Relaxed structures from a DFT study of Cr on W's site beside an adatom of H in free-standing monolayer 2H-WSe2

They can include metastable forms and reference structures, such as a clean host or a free molecule. Learned potentials proposed many of the starting structures, and made any amorphous part.

A slab (CrHSe72W35, charge +2, net moment 1 μB), relaxed in r2SCAN+rVV10:
109
Lattice="19.7951 0 0 -9.8975 17.143 0 0 0 19" pbc="T T F"
Se 3.304 1.907 7.209
Se 6.6 1.903 7.2
Se 9.893 1.906 7.197
Se 13.195 1.906 7.208
Se 16.493 1.913 7.199
Se -1.645 4.767 7.202
Se 1.651 4.764 7.199
Se 4.948 4.762 7.2
Se 8.249 4.762 7.197
Se 11.545 4.76 7.198
Se 14.84 4.765 7.201
Se -3.299 7.615 7.2
Se -0.002 7.62 7.2
Se 3.3 7.619 7.198
Se 6.599 7.614 7.197
Se 9.895 7.617 7.197
Se 13.198 7.619 7.196
Se -4.952 10.476 7.199
Se -1.648 10.477 7.198
Se 1.65 10.473 7.198
Se 4.946 10.47 7.201
Se 8.248 10.473 7.208
Se 11.548 10.468 7.202
Se -6.592 13.335 7.203
Se -3.298 13.33 7.2
Se -0.002 13.334 7.198
Se 3.301 13.334 7.21
Se 6.585 13.316 7.19
Se 9.904 13.323 7.199
Se -4.947 16.189 7.2
Se -1.649 16.191 7.198
Se 1.645 16.19 7.201
Se 4.927 16.185 7.19
Se 0.006 1.874 7.259
Se -8.271 16.211 7.259
Se 8.29 16.214 7.346
W 3.322 0.003 8.88
W 9.896 0.003 8.867
W 16.39 0.04 8.881
Cr 0.095 0.055 8.902
W -1.661 2.875 8.878
W 1.664 2.875 8.88
W 4.957 2.86 8.871
W 8.246 2.86 8.866
W 11.54 2.856 8.868
W 14.85 2.865 8.874
W 0.005 5.717 8.871
W 3.299 5.717 8.868
W 6.599 5.71 8.866
W 9.898 5.713 8.865
W 13.191 5.719 8.866
W 16.492 5.711 8.869
W -4.948 8.571 8.866
W -1.653 8.574 8.866
W 1.65 8.569 8.866
W 4.951 8.566 8.867
W 8.245 8.565 8.868
W 11.547 8.562 8.866
W -3.3 11.424 8.866
W 0.002 11.429 8.866
W 3.297 11.423 8.869
W 6.59 11.422 8.874
W 9.907 11.425 8.874
W 13.194 11.427 8.869
W 8.232 14.173 8.881
W -4.942 14.287 8.871
W -1.65 14.288 8.866
W 1.643 14.286 8.869
W 4.96 14.29 8.876
W 11.555 14.267 8.878
W -3.297 17.141 8.868
W 3.291 17.138 8.874
Se 8.293 16.216 10.327
Se 0.012 1.903 10.516
Se 3.314 1.913 10.544
Se 6.604 1.904 10.536
Se 9.891 1.906 10.536
Se 13.187 1.911 10.535
Se -1.647 4.777 10.543
Se 1.654 4.776 10.545
Se 4.951 4.766 10.536
Se 8.25 4.763 10.534
Se 11.544 4.762 10.534
Se 14.837 4.772 10.537
Se -3.3 7.619 10.534
Se -0.002 7.625 10.535
Se 3.3 7.62 10.535
Se 6.598 7.612 10.535
Se 9.896 7.614 10.534
Se 13.198 7.62 10.535
Se -4.949 10.474 10.534
Se -1.648 10.477 10.533
Se 1.648 10.472 10.535
Se 4.941 10.464 10.538
Se 8.249 10.464 10.535
Se 11.553 10.461 10.537
Se -6.584 13.328 10.543
Se -3.294 13.328 10.535
Se -0.004 13.332 10.535
Se 3.294 13.33 10.532
Se -8.243 16.202 10.516
Se -4.934 16.186 10.545
Se -1.648 16.191 10.535
Se 1.637 16.189 10.538
Se 16.485 1.928 10.557
Se 6.574 13.304 10.564
Se 9.913 13.308 10.557
Se 4.912 16.181 10.564
H 8.249 16.192 11.81

A slab (CrHSe72W35, charge +2, net moment 1 μB), relaxed in r2SCAN+rVV10:
109
Lattice="19.7951 0 0 -9.8975 17.143 0 0 0 19" pbc="T T F"
Se -6.594 13.337 7.744
Se 3.292 1.913 7.773
Se 6.593 1.91 7.754
Se 9.896 1.913 7.752
Se 13.198 1.908 7.766
Se 16.504 1.91 7.814
Se -1.644 4.758 7.81
Se 1.639 4.767 7.778
Se 4.944 4.772 7.761
Se 8.247 4.767 7.751
Se 11.546 4.767 7.757
Se 14.85 4.764 7.777
Se -3.303 7.618 7.768
Se -0.001 7.623 7.773
Se 3.299 7.619 7.762
Se 6.594 7.623 7.75
Se 9.895 7.626 7.752
Se 13.196 7.618 7.754
Se -4.953 10.481 7.755
Se -1.65 10.477 7.755
Se 1.645 10.478 7.753
Se 4.947 10.482 7.755
Se 8.247 10.48 7.753
Se 11.54 10.48 7.753
Se -3.304 13.337 7.753
Se -0.003 13.34 7.752
Se 3.298 13.336 7.756
Se 6.586 13.337 7.752
Se 9.891 13.348 7.761
Se -8.298 16.218 7.832
Se -4.954 16.196 7.752
Se -1.652 16.196 7.751
Se 1.647 16.196 7.756
Se 4.948 16.194 7.764
Se 8.283 16.216 7.838
Se -0.001 1.869 7.863
W 3.318 0.004 9.436
W 6.597 0.003 9.421
W 9.893 0.009 9.419
W 13.19 0 9.431
W 4.955 2.868 9.429
W 8.244 2.862 9.419
W 11.542 2.861 9.425
W 3.296 5.719 9.438
W 6.601 5.722 9.422
W 9.894 5.722 9.419
W 13.191 5.721 9.431
W -1.656 8.581 9.432
W 1.655 8.582 9.429
W 4.951 8.577 9.423
W 8.24 8.574 9.419
W 11.549 8.574 9.42
W 14.837 8.578 9.425
W -3.298 11.432 9.42
W -0.003 11.436 9.421
W 3.293 11.43 9.421
W 6.6 11.433 9.423
W 9.894 11.44 9.422
W 13.187 11.436 9.42
W -8.23 14.257 9.429
W -4.954 14.293 9.422
W -1.655 14.29 9.418
W 1.647 14.289 9.42
W 4.945 14.288 9.429
W 8.223 14.26 9.438
Cr 19.783 0.007 9.467
W -1.648 2.868 9.504
W 1.673 2.884 9.461
W 14.827 2.866 9.451
W -3.307 5.727 9.452
W 0.008 5.732 9.456
W 6.577 17.132 9.455
Se 0.137 1.782 11.131
Se 3.334 1.906 11.11
Se 6.604 1.908 11.09
Se 9.89 1.911 11.089
Se 13.168 1.903 11.104
Se 16.416 1.871 11.129
Se 1.661 4.786 11.13
Se 4.959 4.774 11.096
Se 8.249 4.767 11.088
Se 11.535 4.768 11.091
Se 14.827 4.777 11.115
Se -1.653 4.862 11.14
Se -3.313 7.648 11.104
Se 3.306 7.632 11.096
Se 6.598 7.624 11.091
Se 9.894 7.627 11.085
Se 13.189 7.628 11.095
Se 0.006 7.654 11.105
Se -4.954 10.487 11.086
Se -1.651 10.49 11.093
Se 1.646 10.487 11.092
Se 4.947 10.482 11.088
Se 8.248 10.476 11.088
Se 11.542 10.478 11.087
Se -6.585 13.329 11.101
Se -3.301 13.337 11.085
Se -0.005 13.341 11.086
Se 3.291 13.331 11.09
Se 6.579 13.323 11.107
Se 9.897 13.334 11.098
Se -8.269 16.185 11.059
Se -4.94 16.188 11.1
Se -1.651 16.194 11.086
Se 1.636 16.191 11.09
Se 4.925 16.174 11.112
Se 8.273 16.186 11.073
H -1.343 2.74 11.256

A slab (CrHSe72W35, charge +2, net moment 3 μB), relaxed in r2SCAN+rVV10:
109
Lattice="19.7951 0 0 -9.8975 17.143 0 0 0 19" pbc="T T F"
Se 3.331 1.923 7.184
Se 6.62 1.908 7.212
Se 9.905 1.907 7.232
Se 0.003 1.98 7.167
Se 14.839 4.75 7.245
Se -1.663 4.785 7.22
Se 1.664 4.8 7.202
Se 4.963 4.779 7.212
Se 8.258 4.767 7.224
Se 11.549 4.759 7.242
Se -3.307 7.619 7.236
Se -0.002 7.632 7.223
Se 3.305 7.635 7.22
Se 6.604 7.624 7.232
Se 9.896 7.621 7.242
Se 13.192 7.616 7.234
Se -4.953 10.47 7.236
Se -1.649 10.477 7.228
Se 1.651 10.48 7.237
Se 11.533 10.476 7.245
Se -6.585 13.31 7.22
Se -3.289 13.325 7.223
Se 0.004 13.332 7.237
Se -8.182 16.155 7.167
Se -4.909 16.184 7.201
Se -1.633 16.187 7.22
Se 13.2 1.9 7.261
Se 16.495 1.857 7.284
Se 4.948 10.478 7.251
Se 8.246 10.481 7.261
Se 3.302 13.335 7.27
Se 6.578 13.326 7.286
Se 9.856 13.356 7.283
Se 1.651 16.189 7.251
Se 4.932 16.176 7.286
Se 8.286 16.212 7.532
Cr 0.26 0.15 8.718
W 3.331 0.008 8.844
W 1.673 2.88 8.844
W 6.617 0.001 8.881
W 9.89 0.004 8.904
W 13.179 0 8.936
W -1.651 2.896 8.894
W 4.962 2.865 8.87
W 8.252 2.864 8.892
W 11.543 2.855 8.912
W 14.852 2.855 8.929
W 0.003 5.723 8.882
W 3.31 5.729 8.881
W 6.606 5.714 8.892
W 9.896 5.713 8.903
W 13.196 5.719 8.908
W 16.488 5.71 8.903
W -1.651 8.576 8.896
W 1.651 8.57 8.895
W 4.948 8.563 8.904
W 8.244 8.568 8.912
W 11.551 8.568 8.908
W 14.838 8.567 8.903
W -3.296 11.425 8.896
W -0.005 11.426 8.903
W 3.29 11.418 8.92
W 6.589 11.413 8.936
W 9.899 11.434 8.929
W 13.189 11.424 8.903
W -8.216 14.265 8.894
W -4.94 14.284 8.882
W -1.65 14.287 8.895
W 1.637 14.283 8.92
W 8.182 14.193 9.017
W 4.938 14.28 8.964
W 6.485 17.132 9.017
Se 0.011 1.879 10.467
Se 3.308 1.909 10.521
Se 6.598 1.907 10.549
Se 1.661 4.762 10.537
Se 4.951 4.76 10.549
Se -8.265 16.213 10.466
Se -4.943 16.2 10.537
Se 9.884 1.909 10.572
Se 13.182 1.918 10.592
Se 16.509 1.934 10.61
Se -1.639 4.786 10.564
Se 8.246 4.761 10.567
Se 11.542 4.765 10.574
Se 14.842 4.773 10.581
Se -3.3 7.621 10.566
Se 0 7.618 10.559
Se 3.296 7.612 10.565
Se 6.595 7.605 10.572
Se 9.898 7.613 10.574
Se 13.197 7.619 10.579
Se 4.93 10.445 10.587
Se -4.947 10.475 10.566
Se -1.654 10.474 10.569
Se 1.635 10.463 10.575
Se 8.252 10.456 10.592
Se 11.555 10.466 10.581
Se -6.572 13.33 10.564
Se -3.3 13.334 10.559
Se -0.018 13.327 10.575
Se 3.263 13.312 10.599
Se 9.929 13.33 10.61
Se -1.657 16.191 10.565
Se 1.613 16.189 10.587
Se 6.534 13.255 10.653
Se 4.849 16.174 10.654
Se 8.127 16.121 10.765
H 7.234 15.605 11.833

A slab (CrHSe72W35, charge +2, net moment 3 μB), relaxed in r2SCAN+rVV10:
109
Lattice="19.7951 0 0 -9.8975 17.143 0 0 0 19" pbc="T T F"
Se -6.575 13.302 7.645
Se 6.575 13.303 7.645
Se 9.898 13.294 7.627
Se -8.189 16.151 7.626
Se 8.189 16.152 7.626
Se 3.245 1.928 7.742
Se 6.584 1.917 7.693
Se 9.898 1.91 7.678
Se 13.211 1.917 7.693
Se 16.55 1.928 7.743
Se -1.64 4.784 7.738
Se 1.64 4.785 7.737
Se 4.94 4.757 7.707
Se 8.244 4.758 7.685
Se 11.552 4.758 7.685
Se 14.856 4.757 7.708
Se -3.296 7.618 7.694
Se 0 7.617 7.718
Se 3.297 7.618 7.693
Se 6.596 7.608 7.672
Se 9.898 7.604 7.664
Se 13.2 7.608 7.673
Se -4.938 10.463 7.659
Se -1.646 10.476 7.676
Se 1.646 10.476 7.676
Se 4.938 10.464 7.659
Se 8.241 10.452 7.652
Se 11.555 10.452 7.652
Se -3.289 13.331 7.665
Se 0 13.336 7.668
Se 3.289 13.331 7.665
Se -4.926 16.192 7.666
Se -1.647 16.2 7.679
Se 1.647 16.2 7.68
Se 4.926 16.192 7.666
Se 0.001 1.858 8.019
Cr 9.899 16.822 9.196
W 6.597 0.008 9.349
W 9.898 0.011 9.347
W 13.198 0.008 9.349
W 9.898 5.714 9.345
W 4.958 8.577 9.343
W 8.252 8.561 9.331
W 11.544 8.561 9.331
W 14.838 8.577 9.343
W -3.301 11.428 9.335
W 0 11.437 9.343
W 3.302 11.429 9.335
W 6.59 11.409 9.321
W 9.897 11.408 9.311
W 13.205 11.409 9.321
W 8.241 14.246 9.293
W 11.554 14.245 9.293
W -4.945 14.28 9.326
W -1.645 14.286 9.338
W 1.645 14.286 9.338
W 4.945 14.28 9.326
W -6.56 17.122 9.347
W 6.561 17.121 9.347
W 4.937 2.852 9.38
W 8.251 2.854 9.353
W 11.545 2.854 9.354
W 14.858 2.851 9.38
W -3.307 5.731 9.381
W 0.001 5.732 9.418
W 3.307 5.731 9.38
W 6.598 5.717 9.355
W 13.198 5.717 9.356
W -1.655 8.589 9.362
W 1.656 8.589 9.361
W -1.698 2.976 9.483
W 1.699 2.978 9.483
Se -8.252 16.171 10.933
Se 8.254 16.172 10.932
Se 6.608 1.902 11.028
Se 9.898 1.904 11.024
Se 13.187 1.902 11.028
Se 4.967 4.77 11.038
Se 8.254 4.764 11.017
Se 11.542 4.764 11.017
Se 14.828 4.769 11.039
Se 6.609 7.628 11.012
Se 9.898 7.619 11.007
Se 13.187 7.628 11.013
Se -3.319 7.656 11.028
Se 0 7.674 11.043
Se 3.319 7.657 11.027
Se -4.952 10.482 11.005
Se -1.654 10.5 11.015
Se 1.654 10.5 11.015
Se 4.953 10.482 11.005
Se 8.25 10.47 10.988
Se 11.545 10.47 10.988
Se -6.601 13.315 10.982
Se -3.3 13.333 11
Se 0 13.34 11.01
Se 3.3 13.333 11
Se 6.601 13.316 10.981
Se 9.897 13.311 10.968
Se -4.927 16.166 11.015
Se -1.646 16.189 11.009
Se 1.647 16.189 11.009
Se 4.927 16.166 11.014
Se 3.308 1.877 11.067
Se 16.487 1.875 11.067
Se -1.692 4.884 11.117
Se 1.693 4.885 11.117
H 0.012 0.854 11.16
Se 0 2.324 11.374

A slab (CrHSe72W35, charge +2, net moment 5 μB), relaxed in r2SCAN+rVV10:
109
Lattice="19.7951 0 0 -9.8975 17.143 0 0 0 19" pbc="T T F"
Se 0.011 2.072 7.131
Se 3.321 1.919 7.186
Se 6.618 1.909 7.228
Se 9.915 1.9 7.245
Se -1.669 4.815 7.224
Se 1.674 4.842 7.198
Se 4.968 4.777 7.224
Se 8.26 4.76 7.242
Se -3.306 7.63 7.248
Se 3.307 7.648 7.232
Se 6.607 7.625 7.245
Se 0.001 7.65 7.232
Se -4.95 10.468 7.249
Se -1.651 10.485 7.244
Se -6.584 13.299 7.225
Se -3.292 13.332 7.243
Se -8.197 16.142 7.198
Se -4.918 16.18 7.214
Se -1.637 16.188 7.24
Se 16.513 1.849 7.303
Se 13.211 1.893 7.279
Se 14.849 4.744 7.255
Se 11.556 4.754 7.257
Se 9.902 7.612 7.255
Se 13.196 7.609 7.252
Se 1.652 10.494 7.25
Se 4.95 10.477 7.266
Se 8.239 10.466 7.279
Se 11.538 10.465 7.263
Se 0.008 13.336 7.251
Se 3.307 13.337 7.293
Se 6.584 13.32 7.3
Se 9.864 13.318 7.31
Se 1.658 16.19 7.27
Se 4.952 16.168 7.306
Se 8.34 16.201 7.598
Cr 0.294 0.293 8.708
W 1.686 2.934 8.843
W 3.335 0.013 8.858
W 6.605 0.003 8.896
W 9.892 0.004 8.92
W -1.633 2.927 8.893
W 4.945 2.858 8.879
W 8.263 2.852 8.906
W 11.547 2.852 8.928
W 14.861 2.854 8.942
W 0.003 5.74 8.888
W 3.318 5.74 8.89
W 6.606 5.718 8.905
W 9.901 5.707 8.918
W 13.209 5.707 8.923
W 16.488 5.724 8.915
W -1.647 8.583 8.91
W 1.653 8.585 8.908
W 4.95 8.563 8.918
W 8.251 8.553 8.929
W 11.552 8.559 8.925
W 14.84 8.568 8.919
W -6.595 11.42 8.921
W -3.3 11.43 8.913
W -0.006 11.432 8.919
W 3.295 11.415 8.937
W 11.583 14.213 8.91
W -4.956 14.281 8.899
W -1.644 14.286 8.912
W 1.636 14.287 8.938
W 6.582 11.408 8.957
W 9.895 11.398 8.95
W 4.948 14.273 8.986
W 3.297 17.135 8.955
W 6.506 17.114 9.035
W 8.181 14.145 9.051
Se 0.032 1.947 10.48
Se 3.291 1.912 10.532
Se -8.301 16.202 10.46
Se 6.592 1.91 10.558
Se 9.893 1.904 10.592
Se 13.194 1.914 10.607
Se 16.534 1.931 10.611
Se -1.638 4.805 10.574
Se 1.667 4.795 10.55
Se 4.952 4.757 10.557
Se 8.246 4.754 10.577
Se 11.55 4.761 10.589
Se 14.854 4.767 10.598
Se -3.296 7.63 10.582
Se 0.004 7.629 10.571
Se 3.296 7.619 10.577
Se 6.596 7.603 10.589
Se 9.904 7.601 10.593
Se 13.201 7.61 10.592
Se 4.929 10.439 10.607
Se 8.244 10.437 10.613
Se -4.943 10.472 10.586
Se -1.656 10.48 10.584
Se 1.635 10.471 10.592
Se 11.563 10.452 10.6
Se -6.572 13.322 10.594
Se -3.303 13.341 10.572
Se -0.016 13.33 10.595
Se 3.264 13.312 10.615
Se 9.945 13.286 10.631
Se -4.957 16.199 10.555
Se -1.663 16.193 10.578
Se 1.62 16.192 10.604
Se 6.529 13.238 10.692
Se 4.866 16.17 10.675
Se 8.161 16.099 10.768
H 7.284 15.627 11.869

A slab (CrHSe72W35, net moment 1 μB), relaxed in r2SCAN+rVV10:
109
Lattice="19.7951 0 0 -9.8975 17.143 0 0 0 19" pbc="T T F"
Se 0 1.928 7.23
Se 3.308 1.909 7.229
Se 6.609 1.904 7.242
Se 1.651 4.784 7.232
Se 4.954 4.77 7.242
Se -8.227 16.177 7.229
Se -4.928 16.18 7.232
Se 9.905 1.905 7.258
Se 13.203 1.902 7.28
Se 16.49 1.874 7.305
Se -1.657 4.76 7.264
Se 8.254 4.765 7.254
Se 11.551 4.761 7.267
Se 14.847 4.753 7.277
Se -3.303 7.616 7.266
Se -0.003 7.624 7.255
Se 3.301 7.627 7.251
Se 6.603 7.625 7.258
Se 9.9 7.622 7.267
Se 13.196 7.618 7.27
Se -4.952 10.473 7.266
Se -1.65 10.475 7.26
Se 1.652 10.481 7.26
Se 4.952 10.482 7.268
Se 8.25 10.481 7.28
Se 11.541 10.48 7.277
Se -6.603 13.327 7.264
Se -3.296 13.327 7.255
Se 0.006 13.332 7.26
Se 3.309 13.339 7.28
Se 6.605 13.345 7.303
Se 9.869 13.342 7.304
Se -1.64 16.187 7.251
Se 1.657 16.19 7.268
Se 4.963 16.19 7.303
Se 8.3 16.22 7.436
Cr 0.155 0.088 8.795
W 9.896 0 8.924
W 13.187 -0.001 8.947
W 1.658 2.881 8.887
W 4.954 2.86 8.899
W 8.249 2.857 8.916
W 11.545 2.857 8.934
W 18.136 2.862 8.936
W -3.299 5.715 8.935
W 0.005 5.716 8.916
W 3.3 5.717 8.908
W 6.599 5.714 8.915
W 9.898 5.714 8.927
W 13.197 5.714 8.936
W -4.948 8.571 8.933
W -1.65 8.572 8.925
W 1.65 8.572 8.92
W 4.948 8.569 8.923
W 8.248 8.568 8.934
W 11.547 8.57 8.936
W -6.596 11.427 8.935
W -3.299 11.427 8.925
W 0 11.428 8.925
W 3.297 11.425 8.934
W 6.593 11.419 8.947
W -4.944 14.289 8.916
W -1.648 14.284 8.92
W 1.646 14.284 8.934
W 11.547 14.273 8.936
W -6.572 17.137 8.887
W -3.295 17.141 8.909
W 16.455 0.001 9.013
W 14.845 2.856 8.954
W 9.897 11.427 8.953
W 8.23 14.248 9.012
W 4.945 14.283 8.965
Se 0.017 1.859 10.515
Se -8.278 16.226 10.515
Se 3.298 1.904 10.55
Se 6.593 1.905 10.572
Se 9.888 1.904 10.59
Se 13.184 1.909 10.611
Se 16.5 1.932 10.633
Se -1.637 4.769 10.594
Se 1.655 4.758 10.575
Se 4.947 4.756 10.572
Se 8.243 4.758 10.584
Se 11.542 4.763 10.597
Se 14.846 4.771 10.606
Se -3.295 7.622 10.597
Se 0.003 7.617 10.585
Se 3.297 7.612 10.582
Se 6.594 7.61 10.589
Se 9.896 7.613 10.597
Se 13.198 7.619 10.6
Se -4.944 10.477 10.597
Se -1.649 10.476 10.591
Se 1.644 10.469 10.592
Se 4.938 10.459 10.6
Se 8.246 10.461 10.61
Se 11.556 10.47 10.606
Se -6.585 13.34 10.593
Se -3.299 13.336 10.585
Se -0.008 13.331 10.592
Se 3.281 13.322 10.609
Se 6.567 13.288 10.639
Se 9.923 13.322 10.633
Se -4.948 16.196 10.576
Se -1.656 16.191 10.583
Se 1.629 16.188 10.6
Se 4.894 16.185 10.64
Se 8.177 16.148 10.782
H 7.206 15.584 11.771

A slab (CrHSe72W35, net moment 1 μB), relaxed in r2SCAN+rVV10:
109
Lattice="19.7951 0 0 -9.8975 17.143 0 0 0 19" pbc="T T F"
Se 3.269 1.925 7.74
Se 6.589 1.909 7.702
Se 9.898 1.906 7.693
Se 13.207 1.909 7.702
Se 16.527 1.925 7.74
Se -1.64 4.75 7.737
Se 1.64 4.75 7.736
Se 4.942 4.755 7.708
Se 8.245 4.757 7.69
Se 11.551 4.757 7.69
Se 14.854 4.755 7.708
Se -3.294 7.612 7.692
Se 0 7.606 7.711
Se 3.295 7.613 7.692
Se 6.595 7.61 7.68
Se 9.898 7.61 7.676
Se 13.201 7.61 7.68
Se -4.941 10.469 7.673
Se -1.646 10.472 7.682
Se 1.647 10.472 7.682
Se 4.942 10.469 7.673
Se 8.244 10.466 7.665
Se 11.552 10.466 7.665
Se -6.58 13.32 7.658
Se -3.294 13.335 7.677
Se 0 13.334 7.681
Se 3.294 13.335 7.677
Se 6.58 13.32 7.657
Se 9.898 13.322 7.657
Se -8.229 16.18 7.672
Se -4.948 16.2 7.691
Se -1.649 16.195 7.687
Se 1.65 16.195 7.687
Se 4.948 16.2 7.691
Se 8.23 16.18 7.672
Se 0.001 1.843 7.905
W 9.898 5.713 9.349
W -4.95 8.573 9.346
W 4.951 8.573 9.346
W 8.248 8.569 9.337
W 11.548 8.569 9.338
W -6.594 11.423 9.331
W -3.297 11.428 9.341
W 0 11.43 9.346
W 3.298 11.428 9.341
W 6.595 11.423 9.331
W 9.898 11.419 9.324
W -8.229 14.259 9.317
W -4.948 14.279 9.341
W -1.648 14.286 9.347
W 1.649 14.286 9.347
W 4.948 14.279 9.341
W 8.23 14.259 9.317
Cr 9.898 16.95 9.252
W 3.314 0.003 9.372
W 6.603 -0.001 9.359
W 9.898 -0.001 9.355
W 13.193 -0.001 9.359
W 16.482 0.003 9.371
W 4.949 2.856 9.383
W 8.248 2.857 9.359
W 11.548 2.857 9.359
W 14.847 2.856 9.383
W -3.303 5.726 9.375
W 0 5.721 9.401
W 3.304 5.727 9.375
W 6.601 5.716 9.357
W 13.195 5.716 9.357
W -1.652 8.578 9.359
W 1.653 8.578 9.359
W 1.681 2.904 9.456
W 18.115 2.903 9.456
Se 6.61 1.9 11.032
Se 9.898 1.903 11.022
Se 13.185 1.899 11.032
Se 4.963 4.772 11.036
Se 8.253 4.765 11.02
Se 11.543 4.765 11.02
Se 14.833 4.772 11.036
Se -3.31 7.643 11.025
Se 0 7.65 11.035
Se 3.311 7.643 11.025
Se 6.604 7.627 11.012
Se 9.898 7.623 11.006
Se 13.191 7.627 11.012
Se -4.952 10.481 11.005
Se -1.651 10.488 11.015
Se 1.652 10.488 11.015
Se 4.952 10.481 11.005
Se 8.25 10.477 10.995
Se 11.545 10.477 10.996
Se -6.598 13.323 11.002
Se -3.299 13.33 11.008
Se 0 13.334 11.012
Se 3.3 13.33 11.007
Se 6.598 13.323 11.002
Se 9.898 13.326 10.98
Se -8.263 16.177 10.96
Se -4.938 16.173 11.022
Se -1.646 16.185 11.02
Se 1.647 16.185 11.02
Se 4.939 16.173 11.022
Se 8.263 16.177 10.96
Se 3.323 1.89 11.069
Se 16.473 1.889 11.069
Se -1.68 4.835 11.083
Se 1.682 4.836 11.083
H 0.007 0.755 11.221
Se 0 2.243 11.343

A slab (CrHSe72W35, net moment 3 μB), relaxed in r2SCAN+rVV10:
109
Lattice="19.7951 0 0 -9.8975 17.143 0 0 0 19" pbc="T T F"
Se 3.323 1.911 7.235
Se -8.129 16.127 7.161
Se -4.886 16.172 7.238
Se -0.015 1.934 7.258
Se 6.617 1.908 7.26
Se 9.903 1.907 7.282
Se 13.188 1.901 7.31
Se 16.473 1.881 7.344
Se -1.665 4.785 7.262
Se 1.652 4.776 7.256
Se 4.955 4.775 7.264
Se 8.252 4.771 7.277
Se 11.544 4.766 7.292
Se 14.835 4.759 7.299
Se -3.306 7.619 7.288
Se 0 7.621 7.279
Se 3.302 7.627 7.275
Se 6.601 7.63 7.284
Se 9.895 7.629 7.29
Se 13.19 7.624 7.291
Se -4.945 10.469 7.284
Se -1.644 10.47 7.281
Se 1.655 10.478 7.287
Se 4.95 10.484 7.297
Se 8.246 10.492 7.31
Se 11.538 10.484 7.296
Se -6.584 13.309 7.28
Se -3.28 13.318 7.271
Se 0.012 13.327 7.285
Se 3.31 13.338 7.319
Se 6.6 13.356 7.341
Se 9.861 13.357 7.327
Se -1.626 16.182 7.27
Se 1.652 16.188 7.3
Se 4.933 16.185 7.326
Se 8.306 16.273 7.571
Cr 0.38 0.039 8.77
W -1.687 2.919 8.947
W 1.666 2.862 8.9
W 4.958 2.858 8.915
W 8.249 2.862 8.938
W -0.004 5.708 8.935
W 3.299 5.717 8.931
W 6.598 5.718 8.939
W -1.649 8.569 8.947
W 1.652 8.568 8.945
W -3.292 11.422 8.946
W -8.227 14.281 8.938
W -4.925 14.283 8.927
W -1.641 14.28 8.942
W -6.534 17.131 8.886
W -3.276 17.14 8.925
W 9.893 0.002 8.95
W 11.535 2.861 8.961
W 14.823 2.866 8.981
W -3.301 5.715 8.955
W 9.893 5.721 8.951
W 13.189 5.723 8.959
W -4.951 8.573 8.954
W 4.946 8.57 8.951
W 8.246 8.575 8.959
W 11.544 8.577 8.958
W -6.589 11.418 8.953
W 0.001 11.423 8.951
W 3.296 11.419 8.966
W 6.586 11.424 8.979
W 9.903 11.439 8.975
W 1.641 14.282 8.967
W 4.938 14.292 9.008
W 3.276 17.14 8.985
W 16.36 0.001 9.066
W 8.224 14.241 9.053
Se -0.025 1.837 10.501
Se -8.206 16.212 10.547
Se 3.307 1.891 10.562
Se 6.595 1.905 10.591
Se 9.88 1.909 10.616
Se 13.167 1.916 10.642
Se 1.651 4.738 10.589
Se -1.642 4.786 10.628
Se 4.946 4.754 10.593
Se 8.24 4.763 10.608
Se 11.536 4.771 10.621
Se 14.835 4.783 10.63
Se -3.299 7.622 10.616
Se 0.004 7.61 10.605
Se 3.295 7.606 10.61
Se 6.593 7.612 10.615
Se 9.894 7.621 10.622
Se 13.193 7.627 10.623
Se -4.939 10.476 10.619
Se -1.648 10.47 10.615
Se 1.641 10.463 10.621
Se 4.936 10.455 10.632
Se 8.25 10.47 10.633
Se 11.557 10.476 10.628
Se -6.573 13.336 10.601
Se -3.292 13.331 10.605
Se -0.011 13.324 10.621
Se 3.273 13.315 10.642
Se -4.923 16.191 10.587
Se -1.653 16.187 10.607
Se 1.613 16.187 10.633
Se 16.483 1.955 10.654
Se 6.562 13.285 10.679
Se 9.939 13.337 10.651
Se 4.845 16.176 10.71
Se 8.155 16.166 10.791
H 7.259 15.605 11.839
